Relaxed point defects in RuMg4O5 (C2/m)

Each is one defect in a periodic cell, named by the atoms that it adds and removes. Nearby atoms may have rearranged, and its site needn't be the most stable one. Unless it was free, the lattice is the bulk crystal's, which may come from another functional.

O in place of one Ru atom (Mg32O41Ru7, charge -4), loosely relaxed in r2SCAN:
80
Lattice="3.5876 -6.0191 -6.3643 -3.5876 -6.0191 6.3643 -9.8943 0 -0.0143" pbc="T T T"
O 2.481 -6.014 -5.844
O -2.739 -6.02 -5.702
Mg 0.75 -6.033 -5.05
O -0.468 -7.549 -4.389
Mg -6.769 -7.317 -4.392
O -5.211 -6.019 -4.354
Mg -6.771 -4.718 -4.367
O -0.465 -4.499 -4.392
Mg -1.833 -6.022 -3.82
O -3.105 -7.541 -3.185
O 1.786 -6.021 -3.22
O -3.106 -4.503 -3.185
Mg -4.473 -9.036 -2.567
Mg -4.476 -3.006 -2.569
Mg 0.53 -7.552 -2.531
Mg -4.464 -6.022 -2.546
Mg 0.529 -4.492 -2.532
O -0.904 -9.035 -1.954
O -5.792 -7.537 -1.982
O -0.884 -6.024 -1.991
O -5.795 -4.505 -1.984
O -0.91 -3.017 -1.958
Mg -7.111 -9.01 -1.364
Mg -7.067 -6.02 -1.409
Mg -7.114 -3.029 -1.362
Mg -2.196 -7.568 -1.252
Mg -2.198 -4.483 -1.255
Mg -1.892 -1.332 -0.959
Mg -1.83 -10.746 -0.908
O -8.314 -7.472 -0.758
O -8.316 -4.564 -0.756
O -8.372 -10.432 -0.68
O -3.625 -8.967 -0.706
O -3.516 -6.021 -0.712
O -3.623 -3.07 -0.715
O -8.373 -1.606 -0.677
Ru -9.801 -8.897 -0.055
Ru -9.799 -6.016 -0.072
Ru -9.809 -3.137 -0.058
Ru -4.921 -10.519 -0.027
Ru -4.958 -7.496 -0.009
Ru -4.959 -4.544 -0.011
Ru -4.923 -1.521 -0.026
O -1.406 -7.364 0.649
O -1.51 -9.803 0.711
O -6.331 -9.018 0.681
O -6.379 -6.019 0.688
O -1.411 -4.67 0.651
O -6.329 -3.021 0.678
O -1.528 -2.219 0.691
Mg -7.677 -10.551 1.219
Mg -7.666 -7.514 1.233
Mg -7.669 -4.523 1.232
Mg -7.675 -1.489 1.22
Mg -2.763 -6.022 1.298
Mg -2.917 -8.884 1.365
Mg -2.909 -3.163 1.366
O -8.952 -9.018 1.923
O -8.983 -6.019 1.933
O -8.958 -3.012 1.92
O -4.086 -7.479 1.989
O -4.087 -4.563 1.986
Mg -10.38 -7.556 2.485
Mg -10.378 -4.484 2.485
Mg -5.449 -8.988 2.585
Mg -5.454 -6.018 2.557
Mg -5.448 -3.058 2.589
O -6.779 -7.525 3.125
O -6.788 -4.513 3.108
O -1.86 -8.941 3.229
O -11.676 -6.021 3.194
O -1.858 -3.1 3.222
Mg -8.036 -6.016 3.819
Mg -3.105 -4.564 3.947
Mg -3.109 -7.48 3.955
O -4.475 -6.026 4.263
O -9.419 -7.513 4.37
O -9.419 -4.527 4.369
Mg -10.794 -6.02 5.105
O -7.139 -6.02 5.668

O in place of one Ru atom (Mg32O41Ru7, charge -3, atomic moments summing to 1 μB), loosely relaxed in r2SCAN:
80
Lattice="3.5876 -6.0191 -6.3643 -3.5876 -6.0191 6.3643 -9.8943 0 -0.0143" pbc="T T T"
O 2.345 -6.019 -5.804
O -2.773 -6.02 -5.717
Mg 0.656 -6.022 -5.026
O -0.475 -7.556 -4.389
O -5.248 -6.019 -4.356
O -0.475 -4.485 -4.389
Mg -6.804 -7.327 -4.32
Mg -6.804 -4.706 -4.301
Mg -1.858 -6.021 -3.828
O -3.11 -7.537 -3.186
O 1.778 -6.02 -3.194
O -3.111 -4.505 -3.186
Mg -4.465 -9.041 -2.562
Mg -4.466 -6.022 -2.554
Mg -4.466 -3.001 -2.563
Mg 0.527 -7.543 -2.537
Mg 0.526 -4.499 -2.536
O -0.893 -9.015 -1.953
O -5.784 -7.539 -1.986
O -0.884 -6.023 -1.985
O -5.786 -4.504 -1.989
O -0.895 -3.033 -1.955
Mg -7.101 -9 -1.361
Mg -7.036 -6.021 -1.404
Mg -7.102 -3.04 -1.36
Mg -2.203 -7.559 -1.272
Mg -2.204 -4.487 -1.273
Mg -1.935 -1.331 -0.972
Mg -1.909 -10.729 -0.949
O -8.294 -7.437 -0.756
O -8.294 -4.603 -0.756
O -8.411 -10.387 -0.677
O -3.591 -8.988 -0.696
O -3.504 -6.021 -0.708
O -3.59 -3.05 -0.7
O -8.411 -1.653 -0.675
Ru -9.802 -8.835 -0.056
Ru -9.783 -6.02 -0.077
Ru -9.805 -3.205 -0.056
Ru -4.931 -10.515 -0.03
Ru -4.942 -7.512 -0.009
Ru -4.944 -4.529 -0.01
Ru -4.933 -1.526 -0.029
O -1.388 -7.349 0.647
O -1.39 -4.691 0.648
O -1.423 -9.796 0.666
O -6.335 -9.016 0.677
O -6.352 -6.02 0.69
O -6.335 -3.025 0.676
O -1.428 -2.241 0.654
Mg -7.699 -10.543 1.228
Mg -7.643 -7.511 1.245
Mg -7.644 -4.528 1.245
Mg -7.697 -1.497 1.229
Mg -2.876 -8.907 1.345
Mg -2.771 -6.021 1.306
Mg -2.874 -3.135 1.345
O -8.953 -9 1.917
O -8.977 -6.019 1.921
O -8.956 -3.034 1.915
O -4.066 -7.49 1.986
O -4.067 -4.55 1.984
Mg -10.364 -7.552 2.506
Mg -10.364 -4.486 2.505
Mg -5.44 -8.992 2.577
Mg -5.442 -6.019 2.561
Mg -5.441 -3.051 2.579
O -6.767 -7.527 3.129
O -6.772 -4.513 3.121
O -1.839 -8.969 3.208
O -11.672 -6.02 3.2
O -1.84 -3.073 3.205
Mg -8.039 -6.019 3.812
Mg -3.118 -7.493 3.934
Mg -3.118 -4.55 3.931
O -4.479 -6.024 4.274
O -9.431 -7.514 4.372
O -9.431 -4.528 4.372
Mg -10.808 -6.02 5.106
O -7.18 -6.02 5.65

Mg in place of one O atom (Mg33O39Ru8, charge +2), loosely relaxed in r2SCAN:
80
Lattice="3.5876 -6.0191 -6.3643 -3.5876 -6.0191 6.3643 -9.8943 0 -0.0143" pbc="T T T"
Ru -6.297 -6.02 -6.361
Mg -3.64 -6.025 -5.979
Mg 0.871 -6.025 -5.064
O -5.073 -6.019 -4.551
O -0.425 -7.53 -4.404
O -0.417 -4.518 -4.406
Mg -6.795 -7.567 -3.837
Mg -1.741 -6.02 -3.799
Mg -6.788 -4.478 -3.843
O -8.045 -6.022 -3.212
O -3.119 -4.478 -3.167
O -3.129 -7.567 -3.15
Mg 0.481 -7.537 -2.508
Mg -4.445 -6.017 -2.524
Mg 0.487 -4.509 -2.513
Mg -4.478 -9.084 -2.434
Mg -4.47 -2.961 -2.437
O -0.89 -9.052 -1.951
O -5.843 -7.527 -2.008
O -0.885 -6.024 -1.969
O -5.841 -4.512 -2.008
O -0.873 -2.991 -1.96
Mg -2.21 -10.531 -1.277
Mg -7.134 -9.044 -1.296
Mg -2.205 -7.536 -1.292
Mg -7.131 -6.02 -1.311
Mg -2.188 -4.502 -1.298
Mg -7.14 -2.997 -1.298
Mg -2.204 -1.517 -1.279
O -8.293 -10.671 -0.654
O -8.449 -7.549 -0.675
O -3.515 -6.002 -0.688
O -8.451 -4.497 -0.677
O -3.469 -3.01 -0.672
O -8.305 -1.369 -0.661
O -3.515 -9.049 -0.646
Ru -9.887 -9.068 -0.009
Ru -4.934 -7.531 -0.02
Ru -9.874 -6.023 -0.032
Ru -4.941 -4.481 -0.017
Ru -9.882 -2.974 -0.012
Ru -5.035 -10.684 0.059
Ru -5.069 -1.38 0.076
O -1.375 -7.556 0.589
O -6.335 -6.006 0.635
O -1.368 -4.487 0.594
O -1.398 -10.553 0.659
O -6.308 -9.008 0.659
O -6.332 -3.038 0.673
O -1.394 -1.49 0.663
Mg -2.752 -6.017 1.209
Mg -2.737 -9.035 1.261
Mg -7.659 -7.444 1.258
Mg -7.67 -4.592 1.262
Mg -2.737 -3.008 1.253
Mg -7.676 -10.13 1.505
Mg -7.687 -1.904 1.522
O -4.019 -7.523 1.94
O -8.978 -6.022 1.95
O -4.023 -4.511 1.939
O -9.025 -8.938 1.995
O -9.033 -3.102 1.999
Mg -10.365 -7.548 2.403
Mg -10.366 -4.497 2.406
Mg -5.346 -9.008 2.537
Mg -5.381 -6.02 2.512
Mg -5.353 -3.033 2.547
O -1.832 -6.021 3.014
O -1.791 -9.007 3.177
O -6.718 -7.521 3.166
O -6.721 -4.523 3.176
O -1.796 -3.036 3.181
Mg -3.138 -7.528 3.816
Mg -8.014 -6.026 3.807
Mg -3.141 -4.511 3.817
O -9.412 -7.521 4.36
O -4.506 -6.021 4.427
O -9.41 -4.531 4.356
Mg -10.662 -6.023 4.541
O -7.173 -6.037 5.739

Mg in place of one O atom (Mg33O39Ru8, charge -2), loosely relaxed in r2SCAN:
80
Lattice="3.5876 -6.0191 -6.3643 -3.5876 -6.0191 6.3643 -9.8943 0 -0.0143" pbc="T T T"
Mg -3.652 -6.023 -5.948
Mg 0.847 -5.983 -5.124
O -5.135 -5.969 -4.539
O -0.435 -7.504 -4.377
O -0.404 -4.486 -4.374
Mg -6.772 -7.567 -3.859
Mg -6.774 -4.468 -3.866
Mg -1.767 -6.02 -3.834
O -8.036 -6.015 -3.245
O -3.135 -4.472 -3.173
O 1.783 -3.008 -3.163
O -3.117 -7.598 -3.119
Mg -4.422 -6.035 -2.561
Mg 0.532 -7.528 -2.47
Mg 0.478 -4.53 -2.507
Mg -4.416 -9.088 -2.423
Mg -4.486 -2.953 -2.416
O -5.749 -7.535 -2.065
O -0.814 -9.029 -1.979
O -0.911 -6.01 -1.976
O -5.852 -4.548 -2.011
O -0.886 -2.986 -1.965
Mg -7.057 -9.157 -1.299
Mg -7.111 -6.065 -1.32
Mg -2.189 -4.497 -1.27
Mg -7.171 -3.04 -1.26
Mg -2.232 -1.478 -1.253
Mg -2.123 -10.469 -1.247
Mg -2.136 -7.51 -1.224
O -8.174 -10.87 -0.793
O -8.147 -7.661 -0.842
O -3.515 -6.001 -0.751
O -3.387 -8.962 -0.703
O -8.504 -4.599 -0.689
O -3.459 -3.034 -0.712
O -8.476 -1.486 -0.689
Ru -9.687 -8.91 -0.058
Ru -9.852 -11.991 -0.042
Ru -4.893 -7.546 -0.04
Ru -4.921 -4.539 -0.037
Ru -9.884 -3.016 -0.03
Ru -5.006 -10.629 0.062
Ru -0.162 -6.151 0.077
Ru -5.336 -1.374 0.196
O -1.337 -10.439 0.683
O -6.284 -8.989 0.713
O -6.352 -6.044 0.657
O -1.511 -4.354 0.657
O -6.402 -3.289 0.683
O -1.39 -1.457 0.661
O -1.714 -7.38 0.77
Mg -2.745 -8.995 1.238
Mg -7.718 -7.454 1.182
Mg -2.826 -5.916 1.237
Mg -2.797 -2.945 1.231
Mg -7.736 -4.658 1.261
Mg -7.69 -10.106 1.472
Mg -7.592 -1.966 1.488
O -4.107 -7.509 1.979
O -9.017 -6.048 2.012
O -4.062 -4.491 1.962
O -9.02 -3.104 1.975
O -9.004 -8.915 2.055
Mg -10.425 -7.563 2.354
Mg -10.396 -4.496 2.376
Mg -5.416 -6.012 2.531
Mg -5.348 -3.025 2.548
Mg -5.368 -9.004 2.555
O -1.843 -5.999 3.056
O -1.769 -3.035 3.138
O -6.737 -7.507 3.195
O -6.71 -4.524 3.176
Mg -3.139 -7.519 3.809
Mg -7.983 -6.027 3.896
Mg -3.079 -4.499 3.857
O -9.362 -4.536 4.313
O -9.46 -7.587 4.39
O -4.465 -6.011 4.393
Mg -10.596 -6.058 4.544
O -6.973 -5.891 5.67

Mg in place of one O atom (Mg33O39Ru8, charge -4), relaxed in r2SCAN:
80
Lattice="3.5876 -6.0191 -6.3643 -3.5876 -6.0191 6.3643 -9.8943 0 -0.0143" pbc="T T T"
Mg -3.279 -5.763 -5.414
Mg 0.819 -5.933 -5.137
O -5.148 -6.029 -4.566
O -0.448 -7.515 -4.339
O -0.432 -4.475 -4.296
Mg -6.801 -7.565 -3.965
Mg -6.865 -4.507 -3.914
Mg -1.605 -6.029 -3.702
O -3.188 -4.559 -3.452
O -3.11 -7.532 -3.177
O -8.031 -6.087 -3.226
O -8.089 -9.055 -3.138
Mg -4.412 -6.044 -2.641
Mg -4.418 -9.069 -2.522
Mg -4.488 -2.985 -2.479
Mg 0.553 -7.573 -2.417
Mg 0.525 -4.482 -2.435
O -5.77 -7.574 -2.056
O -5.754 -4.574 -2.095
O -0.899 -9.026 -1.982
O -0.981 -3.023 -1.971
O -0.837 -5.998 -1.942
Mg -7.013 -9.163 -1.311
Mg -7.046 -6.196 -1.348
Mg -7.122 -3.126 -1.329
Mg -2.156 -10.478 -1.201
Mg -2.125 -7.467 -1.231
Mg -2.217 -1.476 -1.226
Mg -2.136 -4.523 -1.108
O -8.135 -4.737 -0.861
O -3.409 -8.868 -0.761
O -3.504 -6 -0.794
O -3.489 -3.065 -0.766
O -8.312 -7.842 -0.673
O -8.578 -1.897 -0.71
O -7.856 -10.825 -0.502
Ru -9.619 -11.881 -0.155
Ru -9.706 -5.897 -0.07
Ru -4.931 -4.552 -0.053
Ru -4.875 -10.624 0.038
Ru -4.901 -7.532 -0.043
Ru -0.165 -9.123 0.059
Ru -0.233 -3.204 0.081
Ru -5.334 -1.347 0.192
O -1.445 -1.247 0.641
O -6.285 -8.987 0.71
O -1.51 -7.246 0.708
O -6.317 -6.069 0.691
O -6.376 -3.251 0.666
O -1.689 -10.35 0.808
O -1.777 -4.383 0.888
Mg -7.805 -1.913 1.114
Mg -7.984 -9.951 1.203
Mg -7.706 -7.408 1.236
Mg -7.726 -4.618 1.183
Mg -2.864 -2.879 1.225
Mg -2.811 -8.894 1.269
Mg -2.838 -5.937 1.296
O -4.089 -7.488 1.981
O -8.963 -6.014 1.998
O -4.15 -4.494 1.988
O -9.038 -3.103 1.993
O -9.14 -8.848 2.063
Mg -10.447 -7.461 2.435
Mg -10.41 -4.533 2.436
Mg -5.415 -9.054 2.539
Mg -5.445 -3.005 2.523
Mg -5.43 -5.997 2.558
O -1.821 -8.993 3.184
O -6.76 -7.531 3.163
O -1.82 -6.018 3.205
O -6.733 -4.516 3.16
Mg -3.159 -7.562 3.912
Mg -8.016 -6.014 3.872
Mg -3.14 -4.495 3.868
O -9.336 -4.561 4.333
O -9.449 -7.594 4.41
O -4.471 -6.02 4.362
Mg -10.644 -6.152 4.84
O -6.982 -5.922 5.595

Mg in place of one O atom (Mg33O39Ru8, charge +1, atomic moments summing to 1 μB), relaxed in r2SCAN:
80
Lattice="3.5876 -6.0191 -6.3643 -3.5876 -6.0191 6.3643 -9.8943 0 -0.0143" pbc="T T T"
Ru 3.578 -6.021 -6.358
Mg -3.685 -6.02 -5.979
Mg 0.832 -6.021 -5.096
O -5.113 -6.018 -4.537
O -0.434 -7.541 -4.397
O -0.434 -4.5 -4.397
Mg -6.78 -7.555 -3.85
Mg -6.779 -4.488 -3.85
Mg -1.762 -6.021 -3.83
O -8.048 -6.021 -3.223
O -3.125 -7.569 -3.143
O -3.124 -4.474 -3.143
Mg 0.487 -7.535 -2.53
Mg -4.436 -6.021 -2.518
Mg 0.488 -4.509 -2.53
Mg -4.463 -9.078 -2.408
Mg -4.464 -2.964 -2.408
O -0.865 -9.058 -1.96
O -5.842 -7.523 -2.007
O -0.871 -6.022 -1.98
O -5.841 -4.522 -2.007
O -0.864 -2.987 -1.961
Mg -2.225 -10.531 -1.266
Mg -7.14 -9.04 -1.294
Mg -2.167 -7.531 -1.298
Mg -7.13 -6.021 -1.311
Mg -2.167 -4.511 -1.298
Mg -7.139 -3.003 -1.294
Mg -2.225 -1.512 -1.266
O -8.342 -10.662 -0.693
O -3.424 -8.98 -0.678
O -8.452 -7.543 -0.691
O -3.477 -6.021 -0.693
O -8.451 -4.499 -0.691
O -3.425 -3.062 -0.68
O -8.344 -1.383 -0.69
Ru -9.878 -9.067 -0.013
Ru -4.916 -7.53 -0.025
Ru -9.865 -6.021 -0.031
Ru -4.915 -4.512 -0.025
Ru -9.877 -2.976 -0.014
Ru -5.15 -10.637 0.099
Ru -5.15 -1.404 0.101
O -1.352 -7.548 0.608
O -6.344 -6.021 0.639
O -1.354 -4.494 0.609
O -1.395 -10.545 0.667
O -6.345 -8.926 0.677
O -6.344 -3.115 0.676
O -1.396 -1.497 0.666
Mg -2.744 -9.037 1.241
Mg -2.735 -6.021 1.211
Mg -2.744 -3.006 1.24
Mg -7.673 -7.442 1.268
Mg -7.672 -4.6 1.268
Mg -7.645 -10.126 1.522
Mg -7.644 -1.915 1.521
O -4.013 -7.519 1.939
O -4.014 -4.521 1.939
O -9.02 -8.947 1.996
O -8.98 -6.02 1.96
O -9.02 -3.092 1.995
Mg -10.358 -7.556 2.421
Mg -10.358 -4.485 2.42
Mg -5.347 -8.999 2.545
Mg -5.385 -6.021 2.514
Mg -5.347 -3.043 2.545
O -1.823 -6.022 3.021
O -1.79 -9.015 3.17
O -6.723 -7.517 3.177
O -6.722 -4.525 3.177
O -1.79 -3.028 3.17
Mg -3.134 -7.529 3.815
Mg -3.134 -4.515 3.815
Mg -8.012 -6.021 3.852
O -9.432 -7.535 4.346
O -9.431 -4.508 4.346
O -4.503 -6.023 4.413
Mg -10.652 -6.02 4.555
O -7.144 -6.021 5.723

Mg in place of one O atom (Mg33O39Ru8, charge -1, atomic moments summing to 3 μB), relaxed in r2SCAN:
80
Lattice="3.5876 -6.0191 -6.3643 -3.5876 -6.0191 6.3643 -9.8943 0 -0.0143" pbc="T T T"
Mg -3.605 -6.054 -5.985
Mg 0.799 -5.967 -5.078
O -5.079 -6.034 -4.553
O -0.455 -7.528 -4.367
O -0.431 -4.474 -4.375
Mg -6.807 -7.559 -3.902
Mg -6.793 -4.475 -3.873
Mg -1.763 -6.011 -3.824
O -3.132 -7.564 -3.165
O -8.041 -6.017 -3.219
O -3.123 -4.476 -3.175
Mg -4.427 -6.029 -2.558
Mg 0.488 -7.534 -2.511
Mg 0.51 -4.504 -2.485
Mg -4.466 -9.086 -2.435
Mg -4.455 -2.971 -2.441
O -0.879 -9.046 -1.979
O -5.831 -7.544 -2.025
O -0.88 -6.013 -1.978
O -5.805 -4.54 -2.034
O -0.875 -2.986 -1.974
Mg -7.158 -9.081 -1.287
Mg -2.159 -7.516 -1.262
Mg -7.084 -6.067 -1.335
Mg -2.158 -4.503 -1.28
Mg -7.13 -3.043 -1.29
Mg -2.208 -10.513 -1.248
Mg -2.21 -1.504 -1.222
O -8.195 -10.823 -0.747
O -3.426 -8.969 -0.704
O -8.421 -7.522 -0.699
O -3.522 -6.008 -0.733
O -8.315 -4.65 -0.743
O -3.434 -3.066 -0.699
O -8.242 -1.424 -0.682
Ru -9.849 -9.059 -0.01
Ru -4.917 -7.534 -0.029
Ru -9.87 -6.012 -0.032
Ru -4.918 -4.514 -0.029
Ru -9.846 -2.968 -0.009
Ru -9.883 -0.017 -0.005
Ru -5.119 -10.627 0.103
Ru -5.119 -1.411 0.103
O -1.441 -4.52 0.642
O -1.435 -10.526 0.679
O -6.347 -8.935 0.684
O -1.539 -7.372 0.672
O -6.318 -6.038 0.669
O -6.332 -3.116 0.695
O -1.552 -1.36 0.722
Mg -2.733 -8.983 1.23
Mg -2.794 -5.972 1.232
Mg -7.683 -4.611 1.228
Mg -2.736 -2.976 1.235
Mg -7.683 -7.453 1.259
Mg -7.697 -10.142 1.452
Mg -7.685 -1.933 1.474
O -9.003 -8.934 2.041
O -4.056 -7.507 1.96
O -8.982 -6.026 1.959
O -4.04 -4.501 1.955
O -9.008 -3.119 2.034
Mg -10.391 -7.551 2.362
Mg -10.378 -4.492 2.4
Mg -5.393 -6.016 2.538
Mg -5.357 -8.998 2.553
Mg -5.356 -3.03 2.556
O -1.845 -6.017 3.046
O -11.682 -9.008 3.161
O -6.721 -7.51 3.187
O -6.719 -4.53 3.176
O -1.792 -3.029 3.18
Mg -8.006 -6.023 3.844
Mg -3.129 -7.531 3.855
Mg -3.12 -4.515 3.873
O -9.4 -7.551 4.348
O -9.404 -4.529 4.342
O -4.512 -6.017 4.424
Mg -10.63 -6.061 4.543
O -7.162 -5.993 5.705

Mg in place of one O atom (Mg33O39Ru8, charge -3, atomic moments summing to 1 μB), loosely relaxed in r2SCAN:
80
Lattice="3.5876 -6.0191 -6.3643 -3.5876 -6.0191 6.3643 -9.8943 0 -0.0143" pbc="T T T"
Mg -3.278 -5.77 -5.448
Mg 0.853 -5.957 -5.146
O -5.139 -6.013 -4.552
O -0.406 -7.528 -4.334
O -0.409 -4.49 -4.321
Mg -6.784 -7.558 -3.931
Mg -6.854 -4.479 -3.908
Mg -1.601 -6.056 -3.728
O -3.177 -4.549 -3.406
O -3.12 -7.544 -3.186
O -8.028 -6.056 -3.238
Mg -4.417 -6.042 -2.628
Mg -4.425 -9.066 -2.512
Mg 0.545 -7.574 -2.462
Mg 0.518 -4.509 -2.48
Mg -4.492 -2.97 -2.467
O -5.776 -7.555 -2.059
O -5.79 -4.564 -2.07
O -0.895 -9.025 -2.001
O -0.952 -3.026 -1.989
O -0.869 -6.005 -1.941
Mg -7.042 -9.136 -1.293
Mg -7.052 -6.137 -1.349
Mg -7.13 -3.125 -1.312
Mg -2.155 -10.472 -1.226
Mg -2.15 -7.484 -1.246
Mg -2.163 -4.51 -1.196
Mg -2.222 -1.482 -1.241
O -3.511 -5.995 -0.776
O -8.268 -4.734 -0.798
O -3.472 -3.068 -0.754
O -3.424 -8.884 -0.749
O -8.285 -7.693 -0.729
O -8.508 -1.808 -0.726
O -7.926 -10.827 -0.5
Ru -9.7 -11.931 -0.097
Ru -4.885 -10.618 0.037
Ru -0.094 -9.012 0.021
Ru -4.913 -7.529 -0.044
Ru -9.871 -5.982 0.003
Ru -4.931 -4.538 -0.049
Ru -0.122 -3.146 0.025
Ru -5.306 -1.352 0.182
O -6.317 -8.984 0.701
O -1.563 -7.296 0.748
O -6.331 -6.054 0.684
O -6.407 -3.262 0.671
O -1.464 -1.375 0.662
O -1.601 -10.349 0.76
O -1.643 -4.426 0.802
Mg -7.707 -7.416 1.241
Mg -7.724 -4.63 1.231
Mg -2.821 -2.927 1.234
Mg -7.769 -1.906 1.161
Mg -7.982 -9.984 1.251
Mg -2.803 -8.923 1.263
Mg -2.839 -5.934 1.291
O -4.093 -7.494 1.975
O -8.985 -6.016 2.01
O -4.108 -4.491 1.974
O -9.031 -3.102 1.984
O -9.127 -8.837 2.064
Mg -5.411 -9.051 2.521
Mg -10.448 -7.474 2.476
Mg -10.394 -4.52 2.481
Mg -5.428 -3.007 2.509
Mg -5.428 -6.003 2.554
O -1.822 -9.013 3.193
O -6.758 -7.528 3.17
O -1.83 -6.008 3.204
O -6.732 -4.523 3.166
O -11.671 -3.049 3.207
Mg -3.157 -7.557 3.887
Mg -8.023 -6.021 3.892
Mg -3.139 -4.506 3.882
O -9.354 -4.549 4.345
O -9.454 -7.592 4.386
O -4.477 -6.025 4.367
Mg -10.656 -6.154 4.843
O -6.973 -5.923 5.619

Ru in place of one O atom (Mg32O39Ru9, charge +2), loosely relaxed in r2SCAN:
80
Lattice="3.5876 -6.0191 -6.3643 -3.5876 -6.0191 6.3643 -9.8943 0 -0.0143" pbc="T T T"
Ru -6.298 -6.019 -6.364
Ru -2.643 -6.02 -6.13
Mg 0.848 -6.021 -5.066
O -0.427 -7.585 -4.425
O -5.45 -6.02 -4.373
O -0.429 -4.456 -4.424
Mg -6.8 -7.518 -3.824
Mg -6.8 -4.524 -3.823
Mg -1.829 -6.021 -3.736
O 1.767 -6.021 -3.17
O -3.156 -7.552 -3.143
O -3.156 -4.49 -3.144
Mg -4.466 -9.025 -2.518
Mg 0.476 -7.541 -2.517
Mg -4.493 -6.022 -2.51
Mg 0.475 -4.503 -2.517
Mg -4.467 -3.017 -2.516
O -0.884 -9.043 -1.969
O -5.868 -7.521 -1.959
O -0.886 -6.022 -1.97
O -5.868 -4.523 -1.958
O -0.884 -3.001 -1.969
Mg -2.188 -10.535 -1.283
Mg -7.16 -9.036 -1.302
Mg -2.167 -7.522 -1.299
Mg -7.176 -6.022 -1.295
Mg -2.166 -4.521 -1.299
Mg -7.161 -3.007 -1.301
Mg -2.189 -1.508 -1.284
O -8.378 -10.615 -0.668
O -3.428 -8.946 -0.691
O -8.471 -7.556 -0.665
O -3.507 -6.021 -0.68
O -8.472 -4.488 -0.664
O -3.428 -3.096 -0.692
O -8.379 -1.427 -0.669
Ru -9.87 -9.082 -0.023
Ru -4.93 -7.519 -0.017
Ru -9.865 -6.022 -0.025
Ru -4.93 -4.522 -0.017
Ru -9.871 -2.962 -0.023
Ru -4.934 -10.376 0.052
Ru -4.934 -1.666 0.053
O -1.354 -7.554 0.611
O -6.336 -6.021 0.635
O -1.355 -4.491 0.612
O -1.411 -10.556 0.665
O -6.344 -8.951 0.679
O -6.344 -3.09 0.679
O -1.41 -1.485 0.665
Mg -2.728 -6.021 1.22
Mg -2.684 -9.001 1.277
Mg -7.681 -7.501 1.287
Mg -7.681 -4.541 1.287
Mg -2.683 -3.042 1.276
Mg -7.785 -10.459 1.427
Mg -7.784 -1.581 1.427
O -4.028 -7.521 1.929
O -4.027 -4.519 1.929
O -8.99 -9.014 1.956
O -8.969 -6.02 1.951
O -8.991 -3.026 1.955
Mg -10.328 -7.564 2.431
Mg -10.327 -4.477 2.432
Mg -5.395 -6.021 2.524
Mg -5.407 -9.007 2.554
Mg -5.406 -3.035 2.554
O -1.842 -6.021 3
O -1.79 -9.016 3.174
O -6.727 -7.513 3.191
O -6.726 -4.529 3.191
O -1.789 -3.027 3.174
Mg -3.16 -7.55 3.793
Mg -8.06 -6.021 3.844
Mg -3.159 -4.494 3.793
O -9.423 -7.581 4.344
O -9.419 -4.462 4.344
O -4.477 -6.022 4.401
Mg -10.889 -6.022 4.625
O -7.156 -6.021 5.757

Ru in place of one O atom (Mg32O39Ru9, charge -2, atomic moments summing to 1.9 μB), loosely relaxed in r2SCAN:
80
Lattice="3.5876 -6.0191 -6.3643 -3.5876 -6.0191 6.3643 -9.8943 0 -0.0143" pbc="T T T"
Mg 0.81 -6.007 -5.088
O -0.428 -7.576 -4.406
O -5.47 -6.025 -4.345
O -0.378 -4.518 -4.206
Mg -6.781 -7.541 -3.835
Mg -6.791 -4.55 -3.772
Mg -1.827 -6.013 -3.725
O -3.171 -7.472 -3.254
O -8.112 -6.042 -3.156
O -3.215 -4.513 -3.052
O -8.079 -3.009 -3.107
Mg -4.535 -9.048 -2.656
Mg 0.489 -7.557 -2.548
Mg -4.496 -6.063 -2.485
Mg -4.488 -3.02 -2.475
Mg 0.453 -4.54 -2.446
O -0.771 -9.042 -2.026
O -5.885 -7.551 -1.93
O -0.93 -6.056 -1.923
O -5.897 -4.547 -1.936
O -0.936 -3.04 -1.948
Mg -2.057 -10.648 -1.294
Mg -7.124 -9.117 -1.257
O -3.169 -9.135 -1.335
Mg -2.18 -7.543 -1.273
Mg -7.182 -6.059 -1.266
Mg -7.16 -3.013 -1.265
Mg -2.208 -1.568 -1.279
Mg -2.231 -4.559 -1.25
O -8.608 -10.505 -0.762
O -8.506 -7.533 -0.698
O -8.498 -4.52 -0.672
O -3.446 -3.113 -0.658
O -8.518 -1.556 -0.707
O -3.566 -6.115 -0.622
Ru -0.015 -9.028 -0.009
Ru -0.01 -6.041 0.013
Ru -4.963 -4.537 0.003
Ru -0.023 -3.026 -0.005
Ru -5.003 -1.485 0.024
Ru -9.882 -0.019 0.004
Ru -4.288 -9.828 0.069
Ru -5.044 -7.629 0.119
Ru -5.816 -11.468 0.277
O -6.488 -5.922 0.632
O -6.353 -3.013 0.643
O -1.347 -10.566 0.738
O -1.442 -7.514 0.719
O -1.449 -4.557 0.671
O -1.403 -1.518 0.697
O -6.607 -9.015 0.761
Mg -7.646 -1.404 1.242
Mg -7.737 -7.497 1.3
Mg -2.789 -6.055 1.282
Mg -7.714 -4.507 1.264
Mg -2.74 -3.02 1.265
Mg -7.857 -10.505 1.352
Mg -2.584 -8.992 1.491
O -9.015 -6.038 1.947
O -4.045 -4.528 1.944
O -8.963 -2.961 1.888
O -9.081 -9.035 2.006
O -4.063 -7.506 2.05
Mg -10.375 -4.509 2.437
Mg -5.47 -9.088 2.541
Mg -10.335 -7.516 2.534
Mg -5.465 -6.051 2.48
Mg -5.451 -3.024 2.562
O -6.742 -4.609 3.031
O -1.848 -6.055 3.125
O -1.783 -3.018 3.13
O -6.768 -7.548 3.196
Mg -3.125 -4.508 3.759
Mg -3.184 -7.558 3.859
Mg -8.086 -5.968 3.906
O -9.523 -4.496 4.18
O -9.459 -7.582 4.376
O -4.451 -6.059 4.391
Mg -10.902 -6.033 4.89
O -6.98 -6.125 5.672
